Crystal record: NbTe2IBr (P-1)

This crystal was built from NbSe2IBr (P-1; itself a constructed crystal) by replacing Se by Te.

Method
Structure relaxed by r2SCAN+D3(BJ) in our DFT code. Relaxed separately: the hybrid HSE06+D3(BJ) (our DFT code) and rVV10 (our DFT code).

Computing times, on virtual CPUs of a shared Intel Xeon server
Method | k-points | One run
r2SCAN+D3(BJ) (our DFT code) | 5×6×5 | 4.6 min on 2 CPUs
rVV10 (our DFT code) | 5×6×5 | 2.5 min on 2 CPUs
r2SCAN+SOC (our DFT code) | 5×6×5 | 4.1 min on 6 CPUs
v2-sregTM (VASP) | 5×6×5 | not given
HSE06+D3(BJ) (our DFT code) | 3×3×3 | 2.8 min on 2 CPUs
One run is the wall time to compute the 10-atom cell from scratch, at fixed geometry with those k-points, plus any analysis of its bands, orbitals and charges, which differs between methods. Semilocal runs correct the energies, forces and stresses of HSE06+D3(BJ) (our DFT code) for a coarse k-mesh, and a single run's time leaves them out.

Spin-orbit coupling is left out of the properties listed below, though the crystal holds I and Te. The formation energy's elemental references include the Br2 molecule and the I2 molecule. HSE06+D3(BJ) (our DFT code): In tests on layered crystals, this functional made a layer's own lattice about 1% too small, and put the layers about 3% too close. The HSE06+D3(BJ) k-mesh is coarse, which can put its gap about 0.05 eV off. The density of states is a broadened average over interpolated bands, and can be 20% or more from the value at the Fermi level itself.

Properties
Band gap (eV): r2SCAN+D3(BJ) gives 0.49, HSE06+D3(BJ) gives 0.63, rVV10 gives 0.00
Formation energy (eV/atom): r2SCAN+D3(BJ) gives −0.700, HSE06+D3(BJ) gives −0.706, rVV10 gives −0.628
Volume per atom (Å³): r2SCAN+D3(BJ) gives 31.00, HSE06+D3(BJ) gives 28.38, rVV10 gives 31.41
Bulk modulus (GPa): rVV10 gives 23
Density of states at E_F (states/eV per atom): rVV10 gives 0.23
Shear modulus (GPa): rVV10 gives 10

In r2SCAN+D3(BJ) the valence edge is mainly Nb d; the conduction edge is mainly Te p.

Stability
At 0 K, r2SCAN+D3(BJ) finds no imaginary vibration at the zone centre.

Structure
The crystal is triclinic (P-1). Its primitive cell in extended XYZ format, in Å:
10
Lattice="7.041 -0.1641 -0.4356 -3.6041 6.3237 0.2258 -0.4778 -3.6702 7.0849" pbc="T T T"
Te -1.625 3.225 2.495
Te 4.584 -0.735 4.38
Te -1.287 1.37 6.187
Te 4.246 1.119 0.688
Br 1.333 -1.203 5.476
Br 1.627 3.692 1.399
Nb -0.933 -1.275 7.111
Nb 3.892 3.764 -0.236
I 0.725 0.14 1.643
I 2.234 2.35 5.232